Orthorhombic BeCu2ZrS4 from first principles

BeCu2ZrS4 was built from BeCu2SnS4 (I-42m; itself a constructed crystal) by replacing Sn by Zr, then rearranging the Cu and Zr atoms into a pattern of space group Ama2.

How was it computed?
Structure relaxed by HSE06 in the program VASP. Relaxed separately: r2SCAN (VASP) and the machine-learned potential PET-MAD-S 1.6.

Computing times, on virtual CPUs of a shared Intel Xeon server
Method | k-points | One run
HSE06 (VASP) | 3×3×2 | 13 min on 16 CPUs
r2SCAN (VASP) | 5×5×4 | 3.5 min on 12 CPUs
mBEEF (VASP) | 5×5×4 | 4.8 min on 8 CPUs
PET-MAD-S 1.6 | n/a | under 1 s on 1 CPU
One run is the wall time to compute the 16-atom cell from scratch, at fixed geometry with those k-points, plus any analysis of its bands, orbitals and charges, which differs between methods. Semilocal runs correct the energies, forces and stresses of HSE06 (VASP) for a coarse k-mesh, and a single run's time leaves them out.

An atom moved by 1.0 Å as the cell relaxed, so its bonds may not be those that it was built with. The cell's proportions changed by 31% as it relaxed. The formation energy's elemental references include the S8 molecule. The HSE06 k-mesh is coarse, which can put its gap about 0.05 eV off.

What does the calculation predict?
Method | Band gap (eV) | Formation energy (eV/atom) | Volume per atom (Å³) | Bulk modulus (GPa)
HSE06 | 1.44 | −1.010 | 17.85 | n/a
r2SCAN | 0.64 | −1.035 | 17.73 | n/a
PET-MAD-S 1.6 | n/a | −1.053 | 17.84 | 89

In HSE06 the gap is indirect; the valence edge is mainly S p and Cu d.

What is known of its stability?
At 0 K, PET-MAD-S 1.6 finds no imaginary vibration in a supercell of 64 atoms.

Where are the atoms?
The crystal is orthorhombic (Ama2). Its primitive cell in extended XYZ format, in Å:
16
Lattice="3.0732 3.0732 -4.4268 3.0732 3.0732 4.4268 5.2495 -5.2495 0" pbc="T T T"
Be 0.201 0.201 0.026
Be 5.497 0.247 0.026
S 6.672 -1.022 1.166
S 4.543 2.099 -3.261
S 4.894 4.894 -0.551
S 4.365 -0.885 -1.401
S 4.228 1.422 1.166
S 7.349 -0.706 -3.261
S 1.333 1.333 -1.401
S 6.95 1.701 -0.551
Cu 5.922 3.297 -1.837
Cu 8.547 0.673 -1.837
Cu 2.528 2.528 0.167
Cu 3.17 -2.079 0.167
Zr 8.547 0.673 1.266
Zr 5.922 3.297 1.266